Relaxed surfaces of Ba2Mg4Cu7Pt2 (R-3m)

Miller indices refer to the conventional cell with roughly a = 5.0 Å, c = 40.4 Å. A slab's termination, or an adsorbate's site, needn't be the most stable one. Unless it was free, the lattice is the bulk crystal's, which may come from another functional.

A (0001) slab (2 Ba, 7 Cu, 4 Mg and 2 Pt atoms), relaxed in r2SCAN:
15
Lattice="4.917 0 0 -2.4585 4.2583 0 0 0 26.9594" pbc="T T F"
Ba 0 0 7.818
Pt 2.459 1.419 9.328
Mg 0 2.839 9.989
Cu 1.225 0.707 11.475
Cu 3.692 0.707 11.475
Cu 2.459 2.844 11.475
Mg 0 2.839 12.999
Cu 0 0 13.48
Mg 2.459 1.419 13.96
Cu 0 1.414 15.484
Cu -1.234 3.551 15.484
Cu 1.234 3.551 15.484
Mg 2.459 1.419 16.97
Pt 0 2.839 17.631
Ba 0 0 19.141

A (0001) slab with Ba2Cu7Mg2 beyond the crystal's formula (4 Ba, 14 Cu, 6 Mg and 2 Pt atoms), relaxed in r2SCAN:
26
Lattice="4.917 0 0 -2.4585 4.2583 0 0 0 36.5252" pbc="T T F"
Ba 0 0 7.291
Cu -1.214 2.138 9.421
Cu 1.214 2.138 9.421
Cu 0 4.241 9.421
Mg 0 0 10.874
Cu 2.459 1.419 11.386
Mg 0 2.839 11.876
Cu 1.231 0.711 13.375
Cu 3.686 0.711 13.375
Cu 2.459 2.837 13.375
Mg 0 2.839 14.849
Pt 0 0 15.54
Ba 2.459 1.419 16.946
Ba 0 0 19.58
Pt 2.459 1.419 20.985
Mg 0 2.839 21.677
Cu 1.227 0.709 23.151
Cu 3.69 0.709 23.151
Cu 2.459 2.841 23.151
Mg 0 2.839 24.649
Cu 0 0 25.139
Mg 2.459 1.419 25.651
Cu 0 1.437 27.104
Cu -1.214 3.54 27.104
Cu 1.214 3.54 27.104
Ba 2.459 1.419 29.234

A (0001) slab with Ba4Pt2 beyond the crystal's formula (6 Ba, 7 Cu, 4 Mg and 4 Pt atoms), relaxed in r2SCAN:
21
Lattice="4.917 0 0 -2.4585 4.2583 0 0 0 36.3663" pbc="T T F"
Ba 0 0 7.13
Pt 2.459 1.419 8.679
Ba 0 2.839 10.041
Ba 2.459 1.419 12.64
Pt 0 2.839 14.004
Mg 0 0 14.713
Cu 2.459 0.003 16.179
Cu 1.231 2.128 16.179
Cu 3.686 2.128 16.179
Mg 0 0 17.705
Cu 2.459 1.419 18.183
Mg 0 2.839 18.662
Cu 1.231 0.711 20.187
Cu 3.686 0.711 20.187
Cu 2.459 2.836 20.187
Mg 0 2.839 21.654
Pt 0 0 22.362
Ba 2.459 1.419 23.726
Ba 0 0 26.325
Pt 2.459 1.419 27.687
Ba 0 2.839 29.236
